Relaxed structures from a DFT study of the C54 TiSi2(001) / 3.4 Cl atoms per nm² / C54 TiSi2(001) junction

They can include metastable forms and reference structures, such as a clean host or a free molecule. Learned potentials proposed many of the starting structures, and made any amorphous part.

The stack (Cl2Si64Ti32), relaxed in r2SCAN under constraints:
98
Lattice="8.2279 0 0 -4.1139 7.1682 0 0 0 35" pbc="T T F"
Ti 2.057 1.195 6.5
Si 4.834 1.195 6.5
Si 7.508 1.195 6.5
Ti -2.057 3.584 6.5
Si 0.72 3.584 6.5
Si 3.394 3.584 6.5
Si -3.394 5.973 6.5
Si -0.72 5.973 6.5
Ti 2.057 5.973 6.5
Ti 0 0 8.63
Si 2.777 0 8.63
Si 5.451 0 8.63
Si -1.337 2.389 8.63
Si 1.337 2.389 8.63
Ti 4.114 2.389 8.63
Ti 0 4.779 8.63
Si 2.777 4.779 8.63
Si 5.451 4.779 8.63
Si 0.712 1.202 10.76
Si 3.398 1.19 10.776
Ti 6.17 1.2 10.762
Si -0.735 3.592 10.781
Ti 2.057 3.588 10.766
Si 4.847 3.585 10.796
Ti -2.042 5.957 10.752
Si 0.737 5.965 10.793
Si 3.399 5.966 10.788
Si 1.361 0 12.821
Ti 0.005 2.394 12.893
Si 2.796 2.388 12.876
Si 5.465 2.382 12.928
Si -1.344 4.778 12.936
Si 1.316 4.758 12.932
Ti 4.109 4.775 12.948
Ti -0.01 7.163 12.93
Si 2.767 7.163 12.888
Si -3.449 6.196 14.941
Si 7.518 1.139 14.986
Ti 2.058 1.181 14.951
Ti 2.064 5.947 15.044
Si 4.876 1.148 15.111
Si 3.287 3.535 15.063
Ti 6.212 3.508 15.102
Si 0.737 3.577 15.121
Si -0.736 5.963 15.068
Cl 1.976 1.147 17.276
Si 6.957 2.005 17.277
Ti 4.196 2.402 17.276
Si 2.301 4.297 17.275
Cl 5.5 4.54 17.276
Ti -0.225 4.658 17.277
Si 3.145 6.692 17.278
Si 0.789 7.045 17.276
Si 4.873 1.148 19.442
Si 0.734 3.575 19.433
Si 3.285 3.534 19.49
Ti 6.209 3.507 19.451
Ti 2.06 5.946 19.509
Si -0.739 5.962 19.486
Si 7.515 1.139 19.567
Ti 2.055 1.181 19.601
Si -3.452 6.195 19.61
Si 5.462 2.381 21.625
Si -1.347 4.777 21.617
Si 1.313 4.757 21.62
Ti 4.106 4.774 21.605
Ti -0.013 7.162 21.623
Ti 0.002 2.393 21.66
Si 2.794 2.387 21.677
Si -2.755 7.167 21.731
Si 2.765 7.162 21.665
Si 0.709 1.2 23.793
Si 3.395 1.189 23.777
Ti 6.167 1.199 23.791
Si -0.738 3.591 23.772
Ti 2.053 3.587 23.787
Si 4.843 3.583 23.757
Ti -2.045 5.956 23.801
Si 0.733 5.964 23.76
Si 3.395 5.965 23.765
Si -1.34 2.388 25.922
Si 1.334 2.388 25.922
Ti 4.111 2.388 25.922
Ti -0.003 4.777 25.922
Si 2.774 4.777 25.922
Si 5.448 4.777 25.922
Si -1.34 7.167 25.922
Si 1.334 7.167 25.922
Ti 4.111 7.167 25.922
Ti 2.054 1.193 28.053
Si 4.831 1.193 28.053
Si 7.505 1.193 28.053
Si 0.717 3.583 28.053
Si 3.391 3.583 28.053
Ti 6.168 3.583 28.053
Si -3.397 5.972 28.053
Si -0.723 5.972 28.053
Ti 2.054 5.972 28.053

The stack (Cl2Si64Ti32), relaxed in r2SCAN under constraints:
98
Lattice="8.2279 0 0 -4.1139 7.1682 0 0 0 35" pbc="T T F"
Ti 2.057 1.195 6.5
Si 4.834 1.195 6.5
Si 7.508 1.195 6.5
Ti -2.057 3.584 6.5
Si 0.72 3.584 6.5
Si 3.394 3.584 6.5
Si -3.394 5.973 6.5
Si -0.72 5.973 6.5
Ti 2.057 5.973 6.5
Ti 0 0 8.63
Si 2.777 0 8.63
Si 5.451 0 8.63
Si -1.337 2.389 8.63
Si 1.337 2.389 8.63
Ti 4.114 2.389 8.63
Ti 0 4.779 8.63
Si 2.777 4.779 8.63
Si 5.451 4.779 8.63
Si 0.712 1.205 10.768
Si 3.39 1.194 10.778
Ti 6.167 1.201 10.768
Si -0.724 3.582 10.778
Ti 2.056 3.583 10.773
Si 4.843 3.578 10.785
Ti -2.054 5.964 10.756
Si 0.73 5.968 10.785
Si 3.39 5.981 10.78
Si 1.357 0.028 12.837
Si 6.892 0.014 12.903
Ti -0.005 2.389 12.914
Si 2.793 2.393 12.902
Si 5.447 2.395 12.928
Si -1.36 4.744 12.902
Si 1.306 4.762 12.908
Ti 4.107 4.782 12.899
Ti -0.001 7.165 12.921
Si -3.459 6.176 14.902
Ti 2.072 1.208 15.016
Si 3.323 3.611 15.049
Si -0.788 5.956 15.011
Ti 2.02 5.962 15.021
Si 7.545 1.126 15.081
Si 4.852 1.159 15.086
Si 0.704 3.551 15.099
Ti 6.153 3.572 15.142
Si 3.201 0.126 17.014
Si 1.439 2.453 17.226
Ti 4.209 2.487 17.245
Si 2.561 4.677 17.237
Si 7 2.031 17.268
Cl -2.697 4.719 17.288
Ti -0.092 4.772 17.276
Si 1.554 7.13 17.264
Si 2.792 2.521 19.415
Si 1.463 4.701 19.436
Cl -2.757 7.135 19.392
Ti -0.063 7.08 19.426
Si 6.691 0.006 19.492
Ti 0.079 2.237 19.487
Si 5.548 2.247 19.466
Ti 4.157 4.743 19.477
Si -1.047 4.574 19.647
Ti 2.026 1.094 21.544
Si 4.839 1.127 21.6
Si 0.722 3.527 21.628
Si 3.383 3.477 21.633
Ti 6.147 3.499 21.638
Ti 2.059 5.888 21.647
Si 7.435 1.114 21.668
Si -0.723 5.901 21.681
Si 4.774 5.762 21.804
Si 1.311 2.291 23.759
Ti 4.103 2.29 23.786
Si 6.898 2.308 23.779
Ti -0.001 4.695 23.789
Si 2.773 4.68 23.776
Si 5.466 4.659 23.826
Si -1.346 7.104 23.772
Si 1.301 7.091 23.773
Ti 4.096 7.088 23.804
Si 0.712 1.105 25.931
Si 3.386 1.105 25.931
Ti 6.163 1.105 25.931
Si -0.728 3.494 25.931
Ti 2.049 3.494 25.931
Si 4.826 3.494 25.931
Ti -2.065 5.884 25.931
Si 0.712 5.884 25.931
Si 3.386 5.884 25.931
Ti -0.008 2.3 28.061
Si 2.769 2.3 28.061
Si 5.443 2.3 28.061
Si -1.345 4.689 28.061
Si 1.329 4.689 28.061
Ti 4.106 4.689 28.061
Si -2.785 7.079 28.061
Ti -0.008 7.079 28.061
Si 2.769 7.079 28.061

The stack (Cl2Si64Ti32), relaxed in r2SCAN under constraints:
98
Lattice="8.2279 0 0 -4.1139 7.1682 0 0 0 35" pbc="T T F"
Ti 2.057 1.195 6.5
Si 4.834 1.195 6.5
Si 7.508 1.195 6.5
Ti -2.057 3.584 6.5
Si 0.72 3.584 6.5
Si 3.394 3.584 6.5
Si -3.394 5.973 6.5
Si -0.72 5.973 6.5
Ti 2.057 5.973 6.5
Ti 0 0 8.63
Si 2.777 0 8.63
Si 5.451 0 8.63
Si -1.337 2.389 8.63
Si 1.337 2.389 8.63
Ti 4.114 2.389 8.63
Ti 0 4.779 8.63
Si 2.777 4.779 8.63
Si 5.451 4.779 8.63
Si 0.727 1.19 10.759
Si 3.409 1.167 10.781
Ti 6.178 1.189 10.76
Si -0.739 3.602 10.767
Ti 2.052 3.585 10.778
Si 4.837 3.58 10.776
Ti -2.062 5.981 10.762
Si 0.731 5.975 10.801
Si 3.381 5.974 10.776
Si 1.336 0.02 12.904
Si 6.911 0 12.905
Si 2.75 2.328 12.871
Ti 0.023 2.424 12.863
Si 5.456 2.375 12.88
Si -1.306 4.806 12.893
Ti 4.112 4.773 12.902
Si 1.332 4.78 12.954
Ti 0.009 7.155 12.978
Si 7.364 1.365 14.889
Si 3.372 3.403 14.908
Ti 6.119 3.619 14.991
Si -3.279 5.979 14.963
Ti 2.065 1.167 15.104
Si 4.886 1.196 15.141
Si 0.737 3.53 15.113
Ti 2.124 5.955 15.115
Si -0.784 5.947 15.152
Si 8.116 0.146 16.708
Si 5.423 0.078 17.3
Ti 4.026 2.35 17.333
Cl -2.204 3.899 17.324
Cl 2.795 4.626 17.326
Ti 0.258 4.8 17.342
Si -1.116 7.148 17.358
Si 1.06 2.167 17.453
Si -0.376 1.187 19.463
Si 5.265 1.204 19.457
Si -0.595 5.957 19.508
Ti 2.329 5.953 19.52
Ti 2.323 1.207 19.623
Ti -1.852 3.602 19.623
Si 0.923 3.567 19.573
Si 3.597 3.411 19.744
Si -3.181 6.176 19.659
Ti 0.271 7.165 21.627
Si 7.157 0.022 21.679
Ti 0.245 2.4 21.715
Si 5.721 2.364 21.719
Si -1.087 4.8 21.725
Si 1.595 4.777 21.689
Ti 4.367 4.777 21.706
Si 1.592 0.012 21.757
Si 3 2.336 21.779
Si 3.67 1.164 23.841
Si -0.475 3.596 23.834
Ti 2.308 3.588 23.849
Si 5.093 3.58 23.831
Si 0.981 5.975 23.808
Si 3.636 5.986 23.825
Si 0.976 1.2 23.851
Ti 6.431 1.191 23.855
Ti -1.808 5.975 23.865
Ti 0.255 0 25.984
Si 3.032 0 25.984
Si 5.706 0 25.984
Si -1.082 2.389 25.984
Si 1.592 2.389 25.984
Ti 4.369 2.389 25.984
Si -2.522 4.779 25.984
Ti 0.255 4.779 25.984
Si 3.032 4.779 25.984
Si -0.465 1.194 28.115
Ti 2.312 1.194 28.115
Si 5.089 1.194 28.115
Ti -1.802 3.584 28.115
Si 0.975 3.584 28.115
Si 3.649 3.584 28.115
Si -3.139 5.973 28.115
Si -0.465 5.973 28.115
Ti 2.312 5.973 28.115

The stack (Cl2Si62Ti31), relaxed in r2SCAN under constraints:
95
Lattice="8.2279 0 0 -4.1139 7.1682 0 0 0 35" pbc="T T F"
Ti 2.057 1.195 6.5
Si 4.834 1.195 6.5
Si 7.508 1.195 6.5
Ti -2.057 3.584 6.5
Si 0.72 3.584 6.5
Si 3.394 3.584 6.5
Si -3.394 5.973 6.5
Si -0.72 5.973 6.5
Ti 2.057 5.973 6.5
Ti 0 0 8.63
Si 2.777 0 8.63
Si 5.451 0 8.63
Si -1.337 2.389 8.63
Si 1.337 2.389 8.63
Ti 4.114 2.389 8.63
Ti 0 4.779 8.63
Si 2.777 4.779 8.63
Si 5.451 4.779 8.63
Si 0.734 1.182 10.768
Si 3.396 1.183 10.795
Ti 6.175 1.199 10.761
Si -0.727 3.595 10.773
Ti 2.057 3.584 10.785
Si 4.842 3.573 10.773
Ti -2.06 5.969 10.761
Si 0.719 5.985 10.795
Si 3.381 5.986 10.768
Si 6.903 0.02 12.896
Ti 0.011 2.393 12.872
Si 2.79 2.369 12.912
Si 5.462 2.397 12.907
Si -1.348 4.77 12.906
Si 1.324 4.799 12.912
Ti 4.103 4.774 12.871
Si -2.788 7.148 12.894
Ti 4.114 -0.001 12.974
Si 7.578 1.121 14.996
Ti 2.049 1.184 15.04
Si 0.689 3.574 15.021
Si 3.425 3.593 15.021
Si -3.463 6.047 14.992
Ti 2.066 5.983 15.041
Si 4.978 1.213 15.094
Ti -2.057 3.583 15.104
Si -0.864 5.954 15.092
Si 1.383 2.593 17.125
Si 2.715 4.56 17.126
Si 5.291 0.043 17.224
Ti 4.029 2.345 17.183
Ti 0.08 4.819 17.183
Si -1.169 7.124 17.223
Cl 6.163 3.59 17.501
Cl 4.127 7.143 18.553
Ti 2.007 1.199 19.342
Ti 2.105 5.959 19.341
Si 4.787 1.192 19.361
Si 0.819 3.565 19.358
Si 3.284 3.591 19.36
Si -0.666 5.971 19.359
Si 5.502 2.474 21.394
Si -1.397 4.688 21.396
Ti 0.01 2.381 21.528
Si 2.841 2.367 21.494
Si 1.261 4.797 21.492
Ti 4.091 4.784 21.529
Ti -0.009 7.165 21.47
Si 1.307 0.068 21.561
Si 2.792 7.104 21.556
Si 0.71 1.187 23.642
Si 3.394 1.192 23.617
Ti 6.161 1.201 23.619
Si -0.737 3.597 23.61
Ti 2.05 3.582 23.604
Si 4.836 3.567 23.61
Ti -2.062 5.963 23.618
Si 0.706 5.971 23.616
Si 3.387 5.98 23.64
Si -1.345 2.388 25.77
Si 1.329 2.388 25.77
Ti 4.106 2.388 25.77
Ti -0.008 4.777 25.77
Si 2.769 4.777 25.77
Si 5.443 4.777 25.77
Si -1.345 7.166 25.77
Si 1.329 7.166 25.77
Ti 4.106 7.166 25.77
Ti 2.049 1.193 27.9
Si 4.826 1.193 27.9
Si 7.5 1.193 27.9
Si 0.712 3.582 27.9
Si 3.386 3.582 27.9
Ti 6.163 3.582 27.9
Si -3.402 5.972 27.9
Si -0.728 5.972 27.9
Ti 2.049 5.972 27.9

The stack (Cl2Si60Ti30), relaxed in r2SCAN under constraints:
92
Lattice="8.2279 0 0 -4.1139 7.1682 0 0 0 35" pbc="T T F"
Ti 2.057 1.195 6.5
Si 4.834 1.195 6.5
Si 7.508 1.195 6.5
Ti -2.057 3.584 6.5
Si 0.72 3.584 6.5
Si 3.394 3.584 6.5
Si -3.394 5.973 6.5
Si -0.72 5.973 6.5
Ti 2.057 5.973 6.5
Ti 0 0 8.63
Si 2.777 0 8.63
Si 5.451 0 8.63
Si -1.337 2.389 8.63
Si 1.337 2.389 8.63
Ti 4.114 2.389 8.63
Ti 0 4.779 8.63
Si 2.777 4.779 8.63
Si 5.451 4.779 8.63
Si 0.705 1.22 10.794
Si 3.387 1.173 10.765
Ti 6.164 1.206 10.771
Si -0.702 3.558 10.781
Ti 2.06 3.591 10.761
Si 4.827 3.613 10.791
Ti -2.044 5.959 10.762
Si 0.738 5.99 10.751
Si 3.408 5.967 10.809
Si 1.411 0.053 12.816
Si -1.355 4.658 12.847
Si 1.259 4.796 12.849
Si 2.847 2.397 12.863
Si 5.494 2.477 12.896
Si 2.662 7.146 12.852
Ti 0.028 2.396 13.01
Ti 4.115 4.8 13.032
Ti -0.021 7.152 12.956
Si -0.019 0.083 14.725
Si 2.117 3.61 14.828
Si 4.987 1.384 14.912
Ti 2.297 1.095 15.013
Ti 1.829 6.095 15.042
Ti -2.034 3.654 15.14
Cl -0.714 5.963 15.333
Si 0.176 2.381 15.666
Si 4.059 4.991 15.691
Si 3.744 2.561 16.547
Si 6.517 0.81 16.694
Si 2.088 5.548 17.549
Si 1.857 0.989 17.575
Cl -1.366 4.581 17.891
Ti -0.047 6.886 18.103
Ti -0.263 2.277 18.228
Ti 4.319 4.445 18.198
Si 5.275 1.988 18.329
Si 4.029 6.929 18.413
Si 2.052 3.289 18.515
Ti 2.006 0.975 20.231
Ti 2.033 5.739 20.207
Si 4.767 0.894 20.344
Ti 6.168 3.386 20.286
Si 7.415 0.974 20.378
Si 0.62 3.319 20.423
Si 3.485 3.393 20.388
Si 4.89 5.743 20.39
Si -0.725 5.879 20.393
Si 1.329 2.151 22.447
Si 2.74 4.572 22.431
Si 1.322 6.926 22.45
Ti 4.098 2.165 22.47
Si 6.875 2.198 22.476
Si 5.41 4.549 22.49
Ti -0.036 4.58 22.479
Ti 4.089 6.948 22.48
Si -1.378 6.981 22.458
Si 0.697 0.982 24.61
Si 3.371 0.982 24.61
Ti 6.148 0.982 24.61
Si -0.743 3.371 24.61
Ti 2.034 3.371 24.61
Si 4.811 3.371 24.61
Ti -2.08 5.76 24.61
Si 0.697 5.76 24.61
Si 3.371 5.76 24.61
Ti -0.023 2.176 26.74
Si 2.754 2.176 26.74
Si 5.428 2.176 26.74
Si -1.36 4.566 26.74
Si 1.314 4.566 26.74
Ti 4.091 4.566 26.74
Si -2.8 6.955 26.74
Ti -0.023 6.955 26.74
Si 2.754 6.955 26.74

One of the parted halves (ClSi32Ti15), relaxed in r2SCAN with the first 18 atoms held:
48
Lattice="8.2279 0 0 -4.1139 7.1682 0 0 0 35" pbc="T T F"
Ti 2.057 1.195 6.5
Si 4.834 1.195 6.5
Si 7.508 1.195 6.5
Ti -2.057 3.584 6.5
Si 0.72 3.584 6.5
Si 3.394 3.584 6.5
Si -3.394 5.973 6.5
Si -0.72 5.973 6.5
Ti 2.057 5.973 6.5
Ti 0 0 8.63
Si 2.777 0 8.63
Si 5.451 0 8.63
Si -1.337 2.389 8.63
Si 1.337 2.389 8.63
Ti 4.114 2.389 8.63
Ti 0 4.779 8.63
Si 2.777 4.779 8.63
Si 5.451 4.779 8.63
Si 0.733 1.182 10.752
Si 3.41 1.179 10.785
Ti 6.181 1.192 10.766
Si -0.725 3.596 10.76
Ti 2.057 3.587 10.766
Si 4.822 3.6 10.784
Ti -2.057 5.967 10.768
Si 0.748 5.971 10.797
Si 3.367 5.973 10.802
Si 1.383 0.006 12.878
Si 6.891 0.042 12.948
Ti 0.014 2.39 12.857
Si 2.769 2.379 12.869
Si 5.489 2.415 12.884
Si 1.356 4.747 12.934
Si -1.391 4.755 12.899
Ti 4.108 4.785 12.961
Ti 0.012 7.156 12.961
Si 4.897 1.338 14.949
Ti 2.106 1.167 15.028
Si 0.764 3.509 15.039
Si -0.585 5.699 14.96
Si -3.647 6.412 15.001
Si -0.724 1.354 15.091
Si 3.369 3.411 15.071
Ti -2.071 3.613 15.092
Ti 2.061 5.953 15.217
Si 4.275 4.831 16.719
Si -2.031 6.145 16.759
Cl 1.36 6.371 17.386

One of the parted halves (ClSi32Ti17), relaxed in r2SCAN with the first 18 atoms held:
50
Lattice="8.2279 0 0 -4.1139 7.1682 0 0 0 35" pbc="T T F"
Si 0.791 1.176 25.888
Si 3.465 1.176 25.888
Ti 6.241 1.176 25.888
Si -0.649 3.566 25.888
Ti 2.128 3.566 25.888
Si 4.904 3.566 25.888
Ti -1.986 5.955 25.888
Si 0.791 5.955 25.888
Si 3.465 5.955 25.888
Ti 0.071 2.371 28.019
Si 2.848 2.371 28.019
Si 5.522 2.371 28.019
Si -1.266 4.76 28.019
Si 1.408 4.76 28.019
Ti 4.185 4.76 28.019
Si -2.706 7.15 28.019
Ti 0.071 7.15 28.019
Si 2.848 7.15 28.019
Cl 0.07 7.149 16.656
Ti 4.2 2.234 17.431
Ti 0.067 4.896 17.429
Si -1.979 3.564 17.476
Si 2.134 3.566 17.657
Ti 0.071 2.44 19.4
Ti 4.189 4.686 19.399
Ti 0.071 7.149 19.408
Si 7.022 0.062 19.523
Si 2.856 2.249 19.516
Si 5.635 2.229 19.456
Si -1.376 4.903 19.454
Si 1.404 4.881 19.516
Si -2.765 7.068 19.519
Si -0.633 1.187 21.604
Ti 2.11 1.166 21.635
Si 4.9 1.163 21.613
Si 3.483 3.545 21.579
Ti -1.985 3.565 21.58
Si 0.774 3.585 21.579
Si -3.337 5.944 21.602
Si -0.643 5.967 21.613
Ti 2.147 5.964 21.635
Si -1.26 2.377 23.741
Si 1.384 2.38 23.746
Ti 4.181 2.372 23.743
Si 2.873 4.75 23.745
Si -2.711 4.753 23.741
Ti 0.076 4.758 23.743
Ti -4.042 7.149 23.747
Si -1.255 7.143 23.747
Si 1.398 7.155 23.747

One of the parted halves (Si35Ti17), relaxed in r2SCAN with the first 18 atoms held:
52
Lattice="8.2279 0 0 -4.1139 7.1682 0 0 0 35" pbc="T T F"
Ti 2.057 1.195 6.5
Si 4.834 1.195 6.5
Si 7.508 1.195 6.5
Ti -2.057 3.584 6.5
Si 0.72 3.584 6.5
Si 3.394 3.584 6.5
Si -3.394 5.973 6.5
Si -0.72 5.973 6.5
Ti 2.057 5.973 6.5
Ti 0 0 8.63
Si 2.777 0 8.63
Si 5.451 0 8.63
Si -1.337 2.389 8.63
Si 1.337 2.389 8.63
Ti 4.114 2.389 8.63
Ti 0 4.779 8.63
Si 2.777 4.779 8.63
Si 5.451 4.779 8.63
Si 0.733 1.186 10.79
Si 3.392 1.205 10.777
Ti 6.171 1.19 10.765
Si -0.722 3.58 10.775
Ti 2.057 3.585 10.78
Si 4.836 3.588 10.775
Ti -2.057 5.978 10.765
Si 0.723 5.964 10.777
Si 3.381 5.982 10.79
Ti 4.115 0.001 12.895
Si 6.928 0.007 12.934
Ti -0.021 2.374 12.914
Si 2.765 2.378 12.907
Si 5.449 2.387 12.868
Si -1.331 4.781 12.867
Si 1.35 4.793 12.908
Ti 4.14 4.795 12.913
Si -2.809 7.163 12.934
Si 4.948 1.206 15.028
Ti -2.052 3.583 14.962
Si 0.709 3.575 15.002
Si 3.412 3.598 15.005
Si -0.833 5.959 15.032
Ti 2.124 1.165 15.071
Ti 1.996 6.006 15.078
Si -0.619 1.143 15.233
Si 4.738 6.034 15.222
Si 4.077 0.005 16.937
Si 1.299 2.505 17.066
Ti 4.123 2.467 17.135
Ti 0.026 4.709 17.142
Si 2.864 4.68 17.075
Si 6.787 2.474 17.221
Si -2.635 4.731 17.202

One of the parted halves (Cl2Si29Ti15), relaxed in r2SCAN with the first 18 atoms held:
46
Lattice="8.2279 0 0 -4.1139 7.1682 0 0 0 35" pbc="T T F"
Si 0.791 1.176 25.888
Si 3.465 1.176 25.888
Ti 6.241 1.176 25.888
Si -0.649 3.566 25.888
Ti 2.128 3.566 25.888
Si 4.904 3.566 25.888
Ti -1.986 5.955 25.888
Si 0.791 5.955 25.888
Si 3.465 5.955 25.888
Ti 0.071 2.371 28.019
Si 2.848 2.371 28.019
Si 5.522 2.371 28.019
Si -1.266 4.76 28.019
Si 1.408 4.76 28.019
Ti 4.185 4.76 28.019
Si -2.706 7.15 28.019
Ti 0.071 7.15 28.019
Si 2.848 7.15 28.019
Cl 0.159 6.952 17.132
Cl 8.076 0.123 18.192
Si -1.561 4.07 18.779
Ti 4.306 0.023 19.358
Ti 0.051 2.235 19.453
Si 5.267 2.378 19.456
Si 2.814 2.489 19.539
Si 1.359 4.575 19.546
Ti 4.099 4.8 19.493
Si -1.98 6.088 19.938
Ti 2.115 1.135 21.564
Si 4.979 1.195 21.591
Si 7.553 1.16 21.593
Si 0.719 3.531 21.603
Si 3.477 3.507 21.62
Ti -1.998 3.622 21.557
Ti 2.105 5.938 21.585
Si -0.48 5.996 21.703
Si 4.696 5.961 21.661
Si -1.263 2.368 23.704
Si 1.417 2.357 23.717
Si -2.697 4.769 23.725
Si 2.846 4.751 23.724
Si -1.269 7.149 23.73
Si 1.408 7.151 23.75
Ti 4.196 2.365 23.754
Ti 0.078 4.744 23.772
Ti -4.046 7.163 23.771

One of the parted halves (Si31Ti15), relaxed in r2SCAN with the first 18 atoms held:
46
Lattice="8.2279 0 0 -4.1139 7.1682 0 0 0 35" pbc="T T F"
Ti 2.057 1.195 6.5
Si 4.834 1.195 6.5
Si 7.508 1.195 6.5
Ti -2.057 3.584 6.5
Si 0.72 3.584 6.5
Si 3.394 3.584 6.5
Si -3.394 5.973 6.5
Si -0.72 5.973 6.5
Ti 2.057 5.973 6.5
Ti 0 0 8.63
Si 2.777 0 8.63
Si 5.451 0 8.63
Si -1.337 2.389 8.63
Si 1.337 2.389 8.63
Ti 4.114 2.389 8.63
Ti 0 4.779 8.63
Si 2.777 4.779 8.63
Si 5.451 4.779 8.63
Si 0.737 1.19 10.791
Si 3.384 1.19 10.775
Ti 6.17 1.203 10.763
Si -0.736 3.588 10.792
Ti 2.059 3.575 10.763
Si 4.845 3.588 10.775
Ti -2.056 5.973 10.776
Si 0.723 5.983 10.764
Si 3.392 5.963 10.764
Ti 4.116 0.005 12.936
Si 6.885 0.01 12.853
Ti 0.001 2.389 12.94
Si 2.754 2.38 12.908
Si 5.475 2.398 12.908
Si -1.356 4.797 12.942
Si 1.343 4.768 12.853
Ti 4.113 4.773 12.936
Si -2.757 7.149 12.942
Si 7.408 1.072 14.989
Si 4.893 1.3 15.029
Si 3.335 3.479 15.029
Si 0.82 3.706 14.99
Ti 2.056 5.974 14.956
Ti 2.102 1.126 15.085
Ti 6.126 3.651 15.086
Si -0.592 5.876 15.06
Si 4.706 6.071 15.059
Si -2.058 5.974 16.822

One of the parted halves (Cl2Si33Ti17), relaxed in r2SCAN with the first 18 atoms held:
52
Lattice="8.2279 0 0 -4.1139 7.1682 0 0 0 35" pbc="T T F"
Si 0.791 1.176 25.888
Si 3.465 1.176 25.888
Ti 6.241 1.176 25.888
Si -0.649 3.566 25.888
Ti 2.128 3.566 25.888
Si 4.904 3.566 25.888
Ti -1.986 5.955 25.888
Si 0.791 5.955 25.888
Si 3.465 5.955 25.888
Ti 0.071 2.371 28.019
Si 2.848 2.371 28.019
Si 5.522 2.371 28.019
Si -1.266 4.76 28.019
Si 1.408 4.76 28.019
Ti 4.185 4.76 28.019
Si -2.706 7.15 28.019
Ti 0.071 7.15 28.019
Si 2.848 7.15 28.019
Cl 2.611 4.18 16.3
Cl 4.926 0.062 16.809
Ti 4.051 2.351 17.262
Si -1.878 3.442 17.389
Ti 0.346 4.777 17.395
Si 1.776 1.268 17.577
Si -2.128 5.908 17.664
Ti 0.015 7.151 19.315
Si 5.581 2.232 19.401
Ti 0.064 2.38 19.406
Ti 4.28 4.74 19.397
Si 6.934 0.019 19.543
Si 2.853 2.464 19.475
Si -1.137 4.71 19.529
Si 1.531 4.765 19.523
Si 1.218 0.013 19.551
Si -0.654 1.171 21.602
Ti 2.139 1.198 21.607
Si 4.899 1.155 21.587
Ti -1.994 3.548 21.572
Si 0.807 3.58 21.592
Si 3.487 3.582 21.606
Si -3.323 5.924 21.633
Si -0.641 5.997 21.591
Ti 2.136 5.959 21.67
Si -1.249 2.377 23.738
Si 1.392 2.369 23.744
Ti 4.187 2.365 23.744
Si -2.704 4.742 23.741
Ti 0.076 4.764 23.737
Ti -4.042 7.147 23.747
Si -1.26 7.152 23.742
Si 2.868 4.745 23.758
Si 1.39 7.164 23.752

One of the parted halves (ClSi35Ti17), relaxed in r2SCAN with the first 18 atoms held:
53
Lattice="8.2279 0 0 -4.1139 7.1682 0 0 0 35" pbc="T T F"
Ti 2.057 1.195 6.5
Si 4.834 1.195 6.5
Si 7.508 1.195 6.5
Ti -2.057 3.584 6.5
Si 0.72 3.584 6.5
Si 3.394 3.584 6.5
Si -3.394 5.973 6.5
Si -0.72 5.973 6.5
Ti 2.057 5.973 6.5
Ti 0 0 8.63
Si 2.777 0 8.63
Si 5.451 0 8.63
Si -1.337 2.389 8.63
Si 1.337 2.389 8.63
Ti 4.114 2.389 8.63
Ti 0 4.779 8.63
Si 2.777 4.779 8.63
Si 5.451 4.779 8.63
Si 0.725 1.191 10.779
Si 3.383 1.208 10.771
Ti 6.165 1.202 10.767
Si -0.733 3.586 10.784
Ti 2.058 3.58 10.779
Si 4.845 3.582 10.779
Ti -2.051 5.974 10.769
Si 0.731 5.961 10.773
Si 3.388 5.977 10.775
Ti 4.117 0.012 12.871
Si 6.898 0.006 12.881
Ti -0.013 2.375 12.902
Si 2.77 2.377 12.916
Si 5.459 2.388 12.936
Si -1.358 4.784 12.923
Si 1.337 4.769 12.904
Ti 4.115 4.771 12.9
Si -2.78 7.165 12.912
Si 4.91 1.164 15.027
Si 0.704 3.533 15.032
Si -0.517 5.969 14.974
Ti 2.065 5.955 15.041
Si 4.622 6.101 14.992
Ti 2.099 1.16 15.072
Si 7.497 1.157 15.115
Ti -2.026 3.635 15.106
Si 3.473 3.553 15.07
Si -2.088 6.169 16.705
Si 1.55 2.641 17.104
Si 2.935 4.669 17.142
Ti 4.181 2.225 17.177
Ti 0.17 4.938 17.161
Si -0.854 2.435 17.252
Si 5.804 4.083 17.768
Cl 4.514 0.092 18.439

One of the parted halves (ClSi29Ti15), relaxed in r2SCAN with the first 18 atoms held:
45
Lattice="8.2279 0 0 -4.1139 7.1682 0 0 0 35" pbc="T T F"
Si 0.791 1.176 25.888
Si 3.465 1.176 25.888
Ti 6.241 1.176 25.888
Si -0.649 3.566 25.888
Ti 2.128 3.566 25.888
Si 4.904 3.566 25.888
Ti -1.986 5.955 25.888
Si 0.791 5.955 25.888
Si 3.465 5.955 25.888
Ti 0.071 2.371 28.019
Si 2.848 2.371 28.019
Si 5.522 2.371 28.019
Si -1.266 4.76 28.019
Si 1.408 4.76 28.019
Ti 4.185 4.76 28.019
Si -2.706 7.15 28.019
Ti 0.071 7.15 28.019
Si 2.848 7.15 28.019
Cl 7.837 0.166 18.089
Si -1.542 4.242 18.818
Si 5.105 2.556 19.214
Ti 0.007 2.347 19.442
Si 2.642 2.707 19.512
Si 1.302 4.767 19.454
Ti 4.036 4.894 19.496
Ti 5.922 0.207 19.562
Si -1.967 6.243 19.928
Si 7.533 1.086 21.511
Ti 2.091 1.172 21.538
Ti -1.983 3.611 21.467
Si 3.483 3.53 21.624
Si 0.741 3.576 21.557
Si 4.886 1.182 21.659
Ti 2.15 5.914 21.709
Si 4.733 5.935 21.682
Si -0.464 6.083 21.679
Si -1.262 2.36 23.659
Si 1.393 2.354 23.721
Si -2.67 4.754 23.704
Ti 0.07 4.754 23.742
Si -1.289 7.154 23.727
Ti 0.057 0 23.751
Si 5.512 0.006 23.775
Ti 4.188 2.372 23.757
Si 2.862 4.736 23.776
